Relaxed structures: Cmc21 Sr2Nb2O7(010) on I-42d CuGaSe2(101)

3 cells of Sr2Nb2O7(010) on 2 of CuGaSe2(101), with [001] along [010]; the film is strained by +4.2% and −2.1% in the plane and −0.4% along its normal. The learned potential PET-MAD placed the film on the substrate, for up to three pairs of terminations. DFT then relaxed up to 6 Å on each side of the interface, with the rest of the substrate held and the rest of the film rigid, and the same atoms of each slab alone.

The interface (20 Cu, 20 Ga, 24 Nb, 84 O, 40 Se and 24 Sr atoms), relaxed in r2SCAN+rVV10:
212
Lattice="5.5943 0 0 0 12.3769 0 0 0 64" pbc="T T F"
Se 4.212 5.305 6.603
Se 1.415 11.493 6.603
Se 1.314 2.914 7.614
Se 4.111 9.103 7.614
Ga 2.404 0.838 7.791
Ga 5.201 7.027 7.791
Ga 2.785 4.657 8.388
Ga 5.582 10.845 8.388
Se 4.281 0.423 9.167
Se 1.484 6.612 9.167
Cu 0.112 2.336 9.607
Cu 2.91 8.524 9.607
Se 4.198 4.105 10.305
Se 1.401 10.294 10.305
Cu 5.562 5.978 10.92
Cu 2.765 12.167 10.92
Se 1.393 1.666 11.539
Se 4.191 7.855 11.539
Ga 2.797 3.527 12.18
Ga 0 9.715 12.18
Se 1.377 5.39 12.803
Se 4.174 11.579 12.803
Ga 0 1.065 13.427
Ga 2.797 7.253 13.427
Se 4.196 2.938 14.07
Se 1.399 9.126 14.07
Cu 0 4.791 14.675
Cu 2.797 10.98 14.675
Se 1.42 0.466 15.299
Se 4.217 6.654 15.299
Cu 2.797 2.329 15.922
Cu 0 8.518 15.922
Se 1.399 4.183 16.527
Se 4.196 10.371 16.527
Ga 2.797 6.055 17.17
Ga 0 12.244 17.17
Se 4.174 1.73 17.794
Se 1.377 7.919 17.794
Ga 0 3.593 18.417
Ga 2.797 9.782 18.417
Se 4.196 5.466 19.06
Se 1.399 11.655 19.06
Cu 2.797 1.131 19.665
Cu 0 7.32 19.665
Se 1.42 2.994 20.289
Se 4.217 9.183 20.289
Cu 2.797 4.858 20.913
Cu 0 11.046 20.913
Se 4.196 0.523 21.517
Se 1.399 6.711 21.517
Ga 0 2.396 22.16
Ga 2.797 8.584 22.16
Se 4.174 4.259 22.784
Se 1.377 10.447 22.784
Ga 0 6.122 23.408
Ga 2.797 12.31 23.408
Se 1.399 1.806 24.051
Se 4.196 7.995 24.051
Cu 2.797 3.66 24.655
Cu 0 9.848 24.655
Se 1.42 5.523 25.279
Se 4.217 11.711 25.279
Cu 0.014 1.171 25.891
Cu 2.793 7.391 25.91
Se 4.242 3.059 26.43
Se 1.391 9.24 26.522
Ga 0.003 4.93 27.14
Ga 2.821 11.071 27.183
Se 1.428 0.612 27.723
Se 4.216 6.822 27.759
Ga 2.9 2.475 28.343
Ga 0.086 8.659 28.488
Se 1.502 4.38 28.984
Se 4.215 10.527 29.126
Cu 5.277 0.338 29.227
Cu 2.522 6.553 29.309
Cu 5.552 2.967 29.817
Se 3.797 1.726 30.4
Se 1.158 7.987 30.48
Cu 2.979 9.447 30.8
O 3.363 9.381 32.718
O 3.396 5.136 32.765
O 3.466 0.893 32.985
Sr 4.743 7.229 33.003
O 0.609 1.071 33.21
Sr 4.758 3.128 33.305
O 0.592 5.201 33.251
O 0.554 9.245 33.338
Sr 4.842 11.383 33.666
Nb 2.178 5.269 34.112
Nb 2.133 1.135 34.175
Nb 2.143 9.364 34.161
O 2.331 3.081 34.422
O 2.425 7.217 34.399
O 2.157 11.29 34.469
O 3.971 5.063 35.545
O 3.988 9.392 35.529
O 3.992 0.863 35.589
O 1.238 5.155 36.04
O 1.256 1.016 36.068
O 1.246 9.204 36.062
Nb 5.149 1.114 37.013
Nb 5.135 5.245 36.967
Nb 5.144 9.368 36.992
Sr 2.374 3.172 37.05
Sr 2.374 7.244 37.064
Sr 2.38 11.384 37.056
O 5.195 3.037 37.162
O 5.16 7.171 37.159
O 5.261 11.283 37.206
O 3.661 0.955 38.293
O 3.661 5.081 38.293
O 3.661 9.206 38.293
O 0.858 0.968 38.692
O 0.858 5.093 38.692
O 0.858 9.219 38.692
O 2.404 3.037 39.798
O 2.404 7.162 39.798
O 2.404 11.288 39.798
Sr 5.156 3.144 39.913
Sr 5.156 7.27 39.913
Sr 5.156 11.396 39.913
Nb 2.324 1.134 40.002
Nb 2.324 5.26 40.002
Nb 2.324 9.386 40.002
O 4.03 0.99 40.938
O 4.03 5.116 40.938
O 4.03 9.242 40.938
O 1.171 0.968 41.432
O 1.171 5.094 41.432
O 1.171 9.22 41.432
O 5.115 3.055 42.537
O 5.115 7.181 42.537
O 5.115 11.307 42.537
Nb 4.965 1.152 42.795
Nb 4.965 5.278 42.795
Nb 4.965 9.404 42.795
O 3.465 1.037 43.819
O 3.465 5.162 43.819
O 3.465 9.288 43.819
Sr 1.976 3.115 43.981
Sr 1.976 7.241 43.981
Sr 1.976 11.367 43.981
O 0.584 1.024 44.192
O 0.584 5.15 44.192
O 0.584 9.275 44.192
O 3.381 3.086 46.053
O 3.381 7.212 46.053
O 3.381 11.338 46.053
Sr 4.773 1.047 46.26
Sr 4.773 5.173 46.26
Sr 4.773 9.298 46.26
O 0.669 3.095 46.425
O 0.669 7.22 46.425
O 0.669 11.346 46.425
Nb 2.167 3.206 47.45
Nb 2.167 7.331 47.45
Nb 2.167 11.457 47.45
O 2.313 0.99 47.708
O 2.313 5.115 47.708
O 2.313 9.241 47.708
O 3.963 3.04 48.819
O 3.963 7.165 48.819
O 3.963 11.291 48.819
O 1.231 3.05 49.31
O 1.231 7.175 49.31
O 1.231 11.301 49.31
Nb 5.12 3.199 50.246
Nb 5.12 7.325 50.246
Nb 5.12 11.451 50.246
Sr 2.36 1.076 50.329
Sr 2.36 5.202 50.329
Sr 2.36 9.327 50.329
O 5.201 0.974 50.45
O 5.201 5.1 50.45
O 5.201 9.225 50.45
O 3.661 3.018 51.56
O 3.661 7.143 51.56
O 3.661 11.269 51.56
O 0.858 3.03 51.959
O 0.858 7.156 51.959
O 0.858 11.282 51.959
O 2.397 0.98 53.087
O 2.397 5.105 53.087
O 2.397 9.231 53.087
Sr 5.17 1.089 53.201
Sr 5.17 5.215 53.201
Sr 5.17 9.34 53.201
Nb 2.347 3.187 53.263
Nb 2.347 7.313 53.263
Nb 2.347 11.438 53.263
O 4.047 3.078 54.188
O 4.047 7.204 54.188
O 4.047 11.33 54.188
O 1.212 3.035 54.721
O 1.212 7.16 54.721
O 1.212 11.286 54.721
O 5.063 1.021 55.81
O 5.063 5.146 55.81
O 5.063 9.272 55.81
Nb 4.92 3.197 56.133
Nb 4.92 7.323 56.133
Nb 4.92 11.449 56.133
Sr 1.949 1.089 56.733
Sr 1.949 5.215 56.733
Sr 1.949 9.341 56.733
O 3.351 3.127 57.018
O 3.351 7.253 57.018
O 3.351 11.379 57.018
O 0.611 3.099 57.406
O 0.611 7.224 57.406
O 0.611 11.35 57.406

The strained slab of Cmc21 Sr2Nb2O7(010) alone (24 Nb, 84 O and 24 Sr atoms), relaxed in r2SCAN+rVV10:
132
Lattice="5.5943 0 0 0 12.3769 0 0 0 38.4" pbc="T T F"
O 3.44 1.024 6.919
O 3.44 5.15 6.919
O 3.44 9.276 6.92
O 0.598 1.049 7.311
O 0.598 5.173 7.311
O 0.598 9.299 7.311
Sr 4.784 3.13 7.567
Sr 4.785 7.256 7.569
Sr 4.785 11.382 7.569
Nb 2.165 1.111 8.201
Nb 2.165 5.237 8.201
Nb 2.165 9.363 8.201
O 2.305 3.076 8.522
O 2.304 7.202 8.521
O 2.303 11.328 8.521
O 4.014 0.975 9.616
O 4.013 5.104 9.616
O 4.013 9.229 9.617
O 1.261 1.004 10.135
O 1.26 5.129 10.135
O 1.26 9.255 10.135
Nb 5.163 1.114 11.068
Sr 2.388 3.141 11.13
Nb 5.163 5.24 11.068
Sr 2.389 7.266 11.13
Nb 5.164 9.366 11.068
Sr 2.389 11.392 11.13
O 5.216 3.04 11.244
O 5.217 7.166 11.245
O 5.218 11.291 11.245
O 3.679 0.954 12.369
O 3.679 5.079 12.369
O 3.679 9.205 12.369
O 0.877 0.966 12.769
O 0.877 5.092 12.769
O 0.877 9.217 12.769
O 2.423 3.035 13.874
O 2.423 7.161 13.874
O 2.423 11.287 13.874
Sr 5.175 3.143 13.989
Sr 5.175 7.269 13.989
Sr 5.175 11.394 13.989
Nb 2.342 1.133 14.078
Nb 2.342 5.258 14.078
Nb 2.342 9.384 14.078
O 4.048 0.989 15.014
O 4.048 5.115 15.014
O 4.048 9.24 15.014
O 1.19 0.967 15.509
O 1.19 5.093 15.509
O 1.19 9.218 15.509
O 5.134 3.054 16.614
O 5.134 7.18 16.614
O 5.134 11.305 16.614
Nb 4.983 1.151 16.871
Nb 4.983 5.277 16.871
Nb 4.983 9.402 16.871
O 3.484 1.035 17.895
O 3.484 5.161 17.895
O 3.484 9.287 17.895
Sr 1.994 3.114 18.057
Sr 1.994 7.24 18.057
Sr 1.994 11.365 18.057
O 0.602 1.023 18.269
O 0.602 5.148 18.269
O 0.602 9.274 18.269
O 3.399 3.085 20.129
O 3.399 7.211 20.129
O 3.399 11.336 20.129
Sr 4.792 1.046 20.337
Sr 4.792 5.171 20.337
Sr 4.792 9.297 20.337
O 0.687 3.093 20.502
O 0.687 7.219 20.502
O 0.687 11.345 20.502
Nb 2.186 3.204 21.527
Nb 2.186 7.33 21.527
Nb 2.186 11.456 21.527
O 2.332 0.988 21.785
O 2.332 5.114 21.785
O 2.332 9.239 21.785
O 3.981 3.038 22.895
O 3.981 7.164 22.895
O 3.981 11.29 22.895
O 1.249 3.048 23.386
O 1.249 7.174 23.386
O 1.249 11.299 23.386
Nb 5.138 3.198 24.323
Nb 5.138 7.324 24.323
Nb 5.138 11.449 24.323
Sr 2.379 1.075 24.406
Sr 2.379 5.2 24.406
Sr 2.379 9.326 24.406
O 5.219 0.973 24.527
O 5.219 5.098 24.527
O 5.219 9.224 24.527
O 3.679 3.016 25.636
O 3.679 7.142 25.636
O 3.679 11.268 25.636
O 0.877 3.029 26.035
O 0.877 7.155 26.035
O 0.877 11.28 26.035
O 2.415 0.978 27.163
O 2.415 5.104 27.163
O 2.415 9.229 27.163
Sr 5.188 1.088 27.278
Nb 2.365 3.186 27.34
Sr 5.188 5.213 27.278
Nb 2.365 7.311 27.34
Sr 5.188 9.339 27.278
Nb 2.365 11.437 27.34
O 4.066 3.077 28.265
O 4.066 7.203 28.265
O 4.066 11.328 28.265
O 1.231 3.033 28.798
O 1.231 7.159 28.798
O 1.231 11.285 28.798
O 5.082 1.019 29.887
O 5.082 5.145 29.887
O 5.082 9.271 29.887
Nb 4.939 3.196 30.209
Nb 4.939 7.322 30.209
Nb 4.939 11.447 30.209
Sr 1.968 1.088 30.81
Sr 1.968 5.214 30.81
Sr 1.968 9.339 30.81
O 3.37 3.126 31.094
O 3.37 7.251 31.094
O 3.37 11.377 31.094
O 0.63 3.098 31.482
O 0.63 7.223 31.482
O 0.63 11.349 31.482

The interface (20 Cu, 20 Ga, 24 Nb, 84 O, 40 Se and 24 Sr atoms), relaxed in r2SCAN+rVV10:
212
Lattice="5.5943 0 0 0 12.3769 0 0 0 64" pbc="T T F"
Se 3.815 1.667 6.546
Se 1.018 7.855 6.546
Cu 5.514 0.382 7.237
Cu 2.717 6.571 7.237
Cu 5.272 2.949 7.832
Cu 2.475 9.137 7.832
Se 4.3 5.226 8.129
Se 1.503 11.415 8.129
Ga 2.882 1.01 8.638
Ga 0.085 7.199 8.638
Se 1.42 2.841 9.383
Se 4.217 9.029 9.383
Ga 2.802 4.752 9.979
Ga 0.004 10.941 9.979
Se 4.192 0.419 10.618
Se 1.395 6.607 10.618
Cu 5.589 2.265 11.221
Cu 2.792 8.454 11.221
Se 4.217 4.126 11.845
Se 1.42 10.314 11.845
Cu 0 5.989 12.469
Cu 2.797 12.177 12.469
Se 1.399 1.654 13.073
Se 4.196 7.842 13.073
Ga 2.797 3.527 13.716
Ga 0 9.715 13.716
Se 1.377 5.39 14.34
Se 4.174 11.579 14.34
Ga 0 1.065 14.964
Ga 2.797 7.253 14.964
Se 4.196 2.938 15.607
Se 1.399 9.126 15.607
Cu 0 4.791 16.211
Cu 2.797 10.98 16.211
Se 1.42 0.466 16.835
Se 4.217 6.654 16.835
Cu 2.797 2.329 17.459
Cu 0 8.518 17.459
Se 1.399 4.183 18.063
Se 4.196 10.371 18.063
Ga 2.797 6.055 18.706
Ga 0 12.244 18.706
Se 4.174 1.73 19.33
Se 1.377 7.919 19.33
Ga 0 3.593 19.954
Ga 2.797 9.782 19.954
Se 4.196 5.466 20.597
Se 1.399 11.655 20.597
Cu 2.797 1.131 21.202
Cu 0 7.32 21.202
Se 1.42 2.994 21.825
Se 4.217 9.183 21.825
Cu 2.797 4.858 22.449
Cu 0 11.046 22.449
Se 4.196 0.523 23.054
Se 1.399 6.711 23.054
Ga 0 2.396 23.697
Ga 2.797 8.584 23.697
Se 4.174 4.259 24.32
Se 1.377 10.447 24.32
Ga 0 6.122 24.944
Ga 2.797 12.31 24.944
Se 1.4 1.797 25.599
Se 4.192 7.976 25.591
Cu 2.808 3.656 26.221
Cu 5.581 9.841 26.201
Se 1.404 5.518 26.816
Se 4.214 11.723 26.8
Cu 0.093 1.121 27.514
Cu 2.92 7.272 27.526
Se 1.518 9.204 27.922
Se 4.266 3.006 28.012
Ga 5.584 4.977 28.729
Ga 2.805 11.159 28.696
Ga 5.231 8.795 29.267
Ga 2.409 2.578 29.433
Se 1.307 0.498 29.491
Se 4.132 6.731 29.514
Se 1.489 4.417 30.482
Se 4.187 10.469 30.477
O 1.716 1.927 32.806
O 1.717 10.054 32.845
O 1.653 6.093 32.923
Sr 0.419 12.216 33.032
O 4.527 1.829 33.223
O 4.519 6.044 33.216
O 4.542 10.226 33.387
Sr 0.311 3.989 33.554
Sr 0.299 8.123 33.695
Nb 2.966 1.965 34.127
Nb 2.98 6.112 34.152
Nb 2.928 10.244 34.197
O 2.906 3.934 34.414
O 2.899 8.068 34.509
O 2.656 12.195 34.455
O 1.155 2.029 35.571
O 1.119 5.929 35.578
O 1.122 9.967 35.579
O 3.898 1.844 36.052
O 3.875 5.982 36.078
O 3.857 10.161 36.115
Nb 5.577 1.996 37.004
Nb 5.558 6.095 37.03
Nb 5.57 10.238 37.015
Sr 2.736 3.991 37.053
Sr 2.748 8.134 37.089
Sr 2.753 12.276 37.094
O 5.47 3.913 37.237
O 5.491 8.021 37.192
O 5.569 12.164 37.167
O 1.461 1.823 38.318
O 1.461 5.949 38.318
O 1.461 10.074 38.318
O 4.263 1.836 38.717
O 4.263 5.961 38.717
O 4.263 10.087 38.717
O 2.717 3.905 39.822
O 2.717 8.03 39.822
O 2.717 12.156 39.822
Sr 5.56 4.013 39.937
Sr 5.56 8.138 39.937
Sr 5.56 12.264 39.937
Nb 2.798 2.002 40.027
Nb 2.798 6.128 40.027
Nb 2.798 10.254 40.027
O 1.091 1.858 40.963
O 1.091 5.984 40.963
O 1.091 10.11 40.963
O 3.95 1.836 41.457
O 3.95 5.962 41.457
O 3.95 10.088 41.457
O 0.006 3.923 42.562
O 0.006 8.049 42.562
O 0.006 12.175 42.562
Nb 0.157 2.02 42.819
Nb 0.157 6.146 42.819
Nb 0.157 10.272 42.819
O 1.656 1.905 43.844
O 1.656 6.03 43.844
O 1.656 10.156 43.844
Sr 3.145 3.983 44.005
Sr 3.145 8.109 44.005
Sr 3.145 12.235 44.005
O 4.538 1.892 44.217
O 4.538 6.018 44.217
O 4.538 10.143 44.217
O 1.741 3.954 46.078
O 1.741 8.08 46.078
O 1.741 12.206 46.078
Sr 0.348 1.915 46.285
Sr 0.348 6.041 46.285
Sr 0.348 10.166 46.285
O 4.452 3.963 46.45
O 4.452 8.088 46.45
O 4.452 12.214 46.45
Nb 2.954 4.074 47.475
Nb 2.954 8.199 47.475
Nb 2.954 12.325 47.475
O 2.808 1.858 47.733
O 2.808 5.983 47.733
O 2.808 10.109 47.733
O 1.158 3.908 48.844
O 1.158 8.033 48.844
O 1.158 12.159 48.844
O 3.89 3.918 49.335
O 3.89 8.043 49.335
O 3.89 12.169 49.335
Nb 0.001 4.067 50.271
Nb 0.001 8.193 50.271
Nb 0.001 12.319 50.271
Sr 2.761 1.944 50.354
Sr 2.761 6.07 50.354
Sr 2.761 10.195 50.354
O 5.515 1.842 50.475
O 5.515 5.968 50.475
O 5.515 10.093 50.475
O 1.461 3.886 51.584
O 1.461 8.011 51.584
O 1.461 12.137 51.584
O 4.263 3.898 51.984
O 4.263 8.024 51.984
O 4.263 12.15 51.984
O 2.725 1.848 53.112
O 2.725 5.973 53.112
O 2.725 10.099 53.112
Sr 5.546 1.957 53.226
Sr 5.546 6.083 53.226
Sr 5.546 10.208 53.226
Nb 2.774 4.055 53.288
Nb 2.774 8.181 53.288
Nb 2.774 12.306 53.288
O 1.074 3.946 54.213
O 1.074 8.072 54.213
O 1.074 12.198 54.213
O 3.909 3.903 54.746
O 3.909 8.028 54.746
O 3.909 12.154 54.746
O 0.058 1.889 55.835
O 0.058 6.014 55.835
O 0.058 10.14 55.835
Nb 0.201 4.066 56.157
Nb 0.201 8.191 56.157
Nb 0.201 12.317 56.157
Sr 3.172 1.958 56.758
Sr 3.172 6.083 56.758
Sr 3.172 10.209 56.758
O 1.77 3.995 57.042
O 1.77 8.121 57.042
O 1.77 12.246 57.042
O 4.51 3.967 57.431
O 4.51 8.092 57.431
O 4.51 12.218 57.431
